Relaxed point defects in SiN2 (Pa-3)

Each is one defect in a periodic cell, named by the atoms that it adds and removes. Nearby atoms may have rearranged, and its site needn't be the most stable one. Unless it was free, the lattice is the bulk crystal's, which may come from another functional.

Se in place of one N atom (N71SeSi36, charge +1), loosely relaxed in r2SCAN:
108
Lattice="0 -4.4401 -8.8802 -8.8802 0 4.4401 -4.4401 8.8802 0" pbc="T T T"
N -2.662 -2.648 -7.091
N -4.019 -0.423 -7.094
N -4.038 3.997 -7.077
Si -4.427 -2.222 -6.688
Si -2.246 0.017 -6.665
Si -4.459 2.211 -6.658
Si -6.672 4.422 -6.657
N -6.218 -1.776 -6.309
N -4.866 -4.013 -6.236
N -1.867 -1.776 -6.221
N -4.869 0.423 -6.242
N -6.242 2.64 -6.234
N -4.899 4.848 -6.223
N -7.078 -4.036 -4.883
N -8.472 -1.785 -4.899
N -4.004 -1.79 -4.875
N -7.083 0.437 -4.874
N -2.649 0.426 -4.86
N -8.453 2.642 -4.866
N -4.013 2.643 -4.867
N -7.088 4.866 -4.86
Si -6.6 -2.156 -4.65
Si -11.097 2.207 -4.459
Si -2.241 -2.222 -4.415
Si -8.881 0.004 -4.447
Si -4.431 0.011 -4.443
Si -6.658 2.223 -4.445
Si -2.222 2.198 -4.414
Si -8.876 4.434 -4.443
Si -4.444 4.435 -4.433
N -9.323 -2.637 -4.037
N -4.857 -2.637 -4.035
N -10.677 -0.428 -4.016
N -6.218 -0.412 -4.041
N -1.799 -0.428 -4.014
N -9.3 1.791 -4.013
N -4.864 1.797 -4.016
N -10.664 3.98 -4.033
N -6.237 4.014 -4.013
N -4.875 6.235 -4.002
Se -7.107 -2.67 -2.666
N -8.474 -0.42 -2.637
N -4.006 -0.413 -2.644
N -11.532 1.778 -2.649
N -7.078 1.795 -2.646
N -2.645 1.795 -2.644
N -8.443 4.004 -2.643
N -4.015 4.016 -2.645
N -7.083 6.234 -2.637
Si -9.089 -2.162 -2.159
Si -6.635 0.047 -2.202
Si -2.218 0.003 -2.216
Si -8.858 2.199 -2.221
Si -4.434 2.226 -2.222
Si -11.037 4.228 -2.159
Si -6.654 4.434 -2.217
Si -8.83 6.679 -2.196
Si -4.445 6.659 -2.215
N -9.314 0.434 -1.79
N -4.844 0.449 -1.796
N -10.661 2.573 -1.778
N -6.231 2.645 -1.794
N -1.799 2.646 -1.8
N -9.291 4.837 -1.778
N -4.865 4.864 -1.795
N -6.234 7.087 -1.791
N -6.109 -1.673 -1.67
N -8.483 -1.781 -0.411
N -7.085 0.431 -0.416
N -2.645 0.426 -0.423
N -8.456 2.639 -0.427
N -4.016 2.648 -0.432
N -11.516 4.842 -0.413
N -7.082 4.866 -0.43
N -2.645 4.862 -0.428
N -8.43 7.083 -0.405
N -4.014 7.081 -0.424
Si -8.885 0.007 0.012
Si -4.432 0.005 0.003
Si -6.66 2.221 -0.007
Si -2.23 2.222 -0.022
Si -8.867 4.435 0.01
Si -4.442 4.44 -0.006
Si -6.654 6.661 0.004
Si -4.45 8.871 -0.009
Si -11.081 6.674 0.051
N -6.235 -0.409 0.445
N -9.303 1.792 0.428
N -4.863 1.796 0.417
N -10.667 4 0.442
N -6.233 4.018 0.417
N -9.291 6.235 0.435
N -4.864 6.232 0.426
N -6.234 8.458 0.428
N -8.456 -0.425 1.797
N -7.088 1.795 1.774
N -8.45 4.017 1.794
N -11.526 6.23 1.797
N -7.085 6.236 1.793
N -8.457 8.454 1.797
Si -6.658 -0.011 2.213
Si -8.893 2.224 2.208
Si -11.099 4.435 2.221
Si -6.662 4.466 2.194
Si -8.877 6.656 2.223
N -9.304 0.426 2.644
N -9.304 4.864 2.642
N -10.672 7.077 2.64

Se in place of one N atom (N71SeSi36, charge -1), loosely relaxed in r2SCAN:
108
Lattice="0 -4.4401 -8.8802 -8.8802 0 4.4401 -4.4401 8.8802 0" pbc="T T T"
N -2.677 -2.654 -7.098
N -4.023 -0.427 -7.097
N -2.656 1.764 -7.096
N -4.087 3.914 -7.068
Si -4.432 -2.232 -6.689
Si -2.244 0.008 -6.671
Si -4.473 2.196 -6.657
Si -6.678 4.413 -6.664
N -6.23 -1.779 -6.307
N -4.859 -4.017 -6.238
N -1.873 -1.789 -6.23
N -4.872 0.416 -6.244
N -6.252 2.622 -6.224
N -4.92 4.808 -6.226
N -7.068 -4.083 -4.959
N -8.509 -1.786 -4.916
N -4.004 -1.794 -4.878
N -7.085 0.428 -4.872
N -2.652 0.422 -4.869
N -8.455 2.635 -4.867
N -4.017 2.634 -4.87
N -7.096 4.859 -4.86
Si -6.606 -2.172 -4.637
Si -11.101 2.205 -4.472
Si -8.87 -4.423 -4.424
Si -2.247 -2.227 -4.415
Si -8.883 -0.009 -4.444
Si -4.438 0.003 -4.438
Si -6.664 2.21 -4.438
Si -2.225 2.2 -4.424
Si -8.885 4.437 -4.444
Si -4.444 4.436 -4.45
N -9.405 -2.624 -4.083
N -10.666 3.96 -4.069
N -4.863 -2.637 -4.036
N -10.691 -0.425 -4.024
N -6.216 -0.423 -4.045
N -1.801 -0.429 -4.021
N -9.303 1.782 -4.018
N -4.868 1.795 -4.02
N -6.242 4.009 -4.012
N -4.879 6.233 -4.01
Se -7.226 -2.783 -2.78
N -2.646 1.804 -2.661
N -4.021 4.016 -2.655
N -8.48 -0.426 -2.638
N -3.989 -0.383 -2.649
N -7.077 1.778 -2.642
N -8.449 4 -2.645
N -7.1 6.238 -2.637
Si -9.084 -2.17 -2.178
Si -4.462 -2.167 -2.162
Si -6.6 -0.028 -2.167
Si -2.219 0.003 -2.217
Si -8.857 2.192 -2.226
Si -4.433 2.233 -2.234
Si -11.055 4.237 -2.168
Si -6.668 4.437 -2.223
Si -4.443 6.661 -2.229
N -9.318 0.435 -1.795
N -4.806 0.514 -1.811
N -10.668 2.568 -1.791
N -6.237 2.645 -1.799
N -1.81 2.656 -1.819
N -9.302 4.828 -1.778
N -4.87 4.863 -1.805
N -6.233 7.084 -1.798
N -5.936 -1.502 -1.501
N -8.492 -1.781 -0.426
N -7.088 0.445 -0.391
N -2.653 0.419 -0.431
N -8.461 2.638 -0.431
N -4.022 2.657 -0.434
N -11.517 4.837 -0.425
N -7.08 4.858 -0.432
N -2.653 4.866 -0.438
N -8.364 7.067 -0.369
N -4.017 7.073 -0.433
Si -8.885 -0.002 0.004
Si -4.458 -0.028 -0.029
Si -6.662 2.217 -0.009
Si -2.248 2.22 -0.04
Si -8.873 4.437 0
Si -4.446 4.438 -0.013
Si -11.045 6.707 -0.03
Si -6.643 6.657 0.009
N -9.309 1.791 0.422
N -4.868 1.799 0.414
N -10.671 3.997 0.437
N -6.235 4.01 0.415
N -9.261 6.228 0.446
N -4.867 6.218 0.415
N -6.233 8.458 0.425
N -6.247 -0.373 0.502
N -8.469 -0.429 1.786
N -7.099 1.801 1.77
N -8.455 4.013 1.789
N -11.521 6.223 1.767
N -7.085 6.219 1.802
N -8.454 8.447 1.796
Si -6.662 -0.019 2.209
Si -8.9 2.222 2.208
Si -11.101 4.441 2.203
Si -6.669 4.456 2.2
Si -8.879 6.65 2.217
N -9.313 0.425 2.638
N -9.306 4.86 2.64
N -10.671 7.06 2.624

Se in place of one N atom (N71SeSi36, atomic moments summing to 0.7 μB), loosely relaxed in r2SCAN:
108
Lattice="0 -4.4401 -8.8802 -8.8802 0 4.4401 -4.4401 8.8802 0" pbc="T T T"
N -2.672 -2.653 -7.097
N -4.023 -0.425 -7.098
N -4.062 3.952 -7.075
Si -4.431 -2.226 -6.688
Si -2.246 0.01 -6.67
Si -4.467 2.203 -6.661
Si -6.673 4.417 -6.661
N -6.226 -1.779 -6.315
N -4.863 -4.016 -6.24
N -1.874 -1.785 -6.227
N -4.873 0.419 -6.245
N -6.248 2.63 -6.232
N -4.909 4.827 -6.228
N -7.075 -4.06 -4.926
N -8.491 -1.788 -4.909
N -4.005 -1.794 -4.879
N -7.086 0.432 -4.876
N -2.653 0.422 -4.866
N -8.456 2.638 -4.869
N -4.017 2.636 -4.869
N -7.093 4.861 -4.862
Si -6.604 -2.165 -4.65
Si -11.101 2.206 -4.467
Si -2.246 -2.226 -4.417
Si -8.884 -0.005 -4.446
Si -4.438 0.005 -4.443
Si -6.663 2.215 -4.444
Si -2.226 2.197 -4.42
Si -8.883 4.435 -4.445
Si -4.444 4.433 -4.444
N -9.367 -2.633 -4.061
N -10.668 3.969 -4.053
N -4.862 -2.638 -4.038
N -10.687 -0.426 -4.022
N -6.219 -0.419 -4.046
N -1.803 -0.43 -4.019
N -9.304 1.786 -4.019
N -4.868 1.793 -4.018
N -6.24 4.009 -4.014
N -4.88 6.232 -4.007
Se -7.173 -2.734 -2.732
N -11.536 1.767 -2.655
N -2.648 1.796 -2.653
N -4.02 4.014 -2.652
N -8.48 -0.424 -2.639
N -4 -0.402 -2.646
N -7.078 1.783 -2.646
N -8.447 4 -2.646
N -7.095 6.235 -2.638
Si -9.09 -2.167 -2.169
Si -4.431 -2.188 -2.184
Si -6.623 0.006 -2.188
Si -2.221 0 -2.219
Si -8.859 2.193 -2.226
Si -4.436 2.226 -2.229
Si -11.047 4.228 -2.164
Si -6.663 4.434 -2.223
Si -4.446 6.658 -2.225
N -9.318 0.434 -1.794
N -4.829 0.474 -1.801
N -10.666 2.565 -1.786
N -6.235 2.642 -1.799
N -1.806 2.648 -1.811
N -9.297 4.83 -1.781
N -4.87 4.862 -1.802
N -6.236 7.084 -1.796
N -6.03 -1.595 -1.592
N -8.49 -1.784 -0.419
N -7.087 0.435 -0.407
N -2.649 0.422 -0.428
N -8.46 2.636 -0.431
N -4.019 2.651 -0.435
N -11.518 4.836 -0.42
N -7.083 4.861 -0.433
N -2.652 4.864 -0.436
N -8.405 7.079 -0.392
N -4.019 7.076 -0.432
Si -8.887 -0.001 0.006
Si -4.437 -0.002 -0.004
Si -0.002 0.001 0
Si -6.663 2.217 -0.012
Si -2.237 2.221 -0.032
Si -8.872 4.434 0.002
Si -4.446 4.439 -0.012
Si -11.067 6.686 0.007
Si -6.654 6.658 0.003
N -9.307 1.788 0.423
N -4.865 1.798 0.414
N -10.67 3.995 0.438
N -6.236 4.013 0.414
N -9.28 6.231 0.438
N -4.868 6.224 0.417
N -6.234 8.455 0.424
N -6.237 -0.395 0.467
N -8.464 -0.429 1.789
N -7.095 1.795 1.766
N -8.455 4.014 1.789
N -11.525 6.225 1.778
N -7.088 6.228 1.795
N -8.455 8.451 1.794
Si -6.661 -0.017 2.208
Si -8.897 2.22 2.207
Si -11.102 4.435 2.21
Si -6.668 4.46 2.195
Si -8.88 6.652 2.218
N -9.31 0.423 2.639
N -9.306 4.861 2.639
N -10.673 7.067 2.629
